Relaxed crystal structures

LaI2F (P63/mmc), relaxed in r2SCAN+rVV10:
{"group": "P6_3/mmc", "cell": {"a": 4.28, "c": 15.706}, "sites": [["La", "2b", 0, 0, 0.25], ["I", "4f", "1/3", "2/3", 0.6083], ["F", "2c", "1/3", "2/3", 0.25]]}

La3AcO4Cl4 (Pmm2), relaxed in r2SCAN+rVV10:
{"group": "Pmm2", "cell": {"a": 4.136, "b": 8.271, "c": 6.952}, "sites": [["La", "1a", 0, 0, 0], ["La", "2h", 0.5, 0.2485, 0.3462], ["Ac", "1b", 0, 0.5, 0.9866], ["O", "1c", 0.5, 0, 0.1721], ["O", "1d", 0.5, 0.5, 0.1764], ["O", "2g", 0, 0.2453, 0.174], ["Cl", "1a", 0, 0, 0.5411], ["Cl", "1b", 0, 0.5, 0.5344], ["Cl", "2h", 0.5, 0.246, 0.8008]]}

La2SbN (P4/nmm), relaxed in r2SCAN+rVV10:
{"group": "P4/nmm", "origin": 2, "cell": {"a": 4.775, "c": 9.41}, "sites": [["La", "2a", 0.75, 0.25, 0], ["La", "2c", 0.25, 0.25, 0.3309], ["Sb", "2c", 0.25, 0.25, 0.7009], ["N", "2c", 0.25, 0.25, 0.0902]]}

La2SbN (Cmce), relaxed in r2SCAN+rVV10:
{"group": "Cmce", "cell": {"a": 6.732, "b": 6.753, "c": 18.844}, "sites": [["La", "8d", 0.2424, 0, 0], ["La", "8f", 0, 0.2285, 0.3344], ["Sb", "8f", 0, 0.2253, 0.1503], ["N", "8f", 0, 0.222, 0.4554]]}

LaPO4 (P21/c), relaxed in r2SCAN+rVV10:
{"group": "P2_1/c", "cell": {"a": 6.494, "b": 7.067, "c": 8.281, "beta": 126.66}, "sites": [["La", "4e", 0.1789, 0.1603, 0.2811], ["P", "4e", 0.3093, 0.6645, 0.1956], ["O", "4e", 0.1179, 0.6679, 0.6197], ["O", "4e", 0.1978, 0.5078, 0.2513], ["O", "4e", 0.3285, 0.609, 0.025], ["O", "4e", 0.4153, 0.2155, 0.1279]]}
